Relaxed point defects in VNb3Ni2Co2Sn4 (Cmm2)

Each is one defect in a periodic cell, named by the atoms that it adds and removes. Nearby atoms may have rearranged, and its site needn't be the most stable one. Unless it was free, the lattice is the bulk crystal's, which may come from another functional.

One interstitial H atom (Co2HNb3Ni2Sn4V, net moment 2.9 μB), relaxed in r2SCAN with the lattice free:
13
Lattice="0 -0.0054 -5.9408 4.2556 4.2222 5.9446 8.5113 0.0109 11.8817" pbc="T T T"
Ni 2.196 0.075 1.487
Sn 4.269 0.048 2.902
Nb 6.378 2.183 2.978
Co 4.269 2.111 4.354
V 4.269 4.22 5.837
Nb 4.269 0.088 5.856
Sn 6.327 2.199 5.938
Ni 6.342 0.081 7.428
Sn 8.525 0.112 8.832
Co 8.525 2.254 10.383
H 8.525 1.913 11.882
Sn 10.723 2.204 11.879
Nb 10.671 2.194 14.86
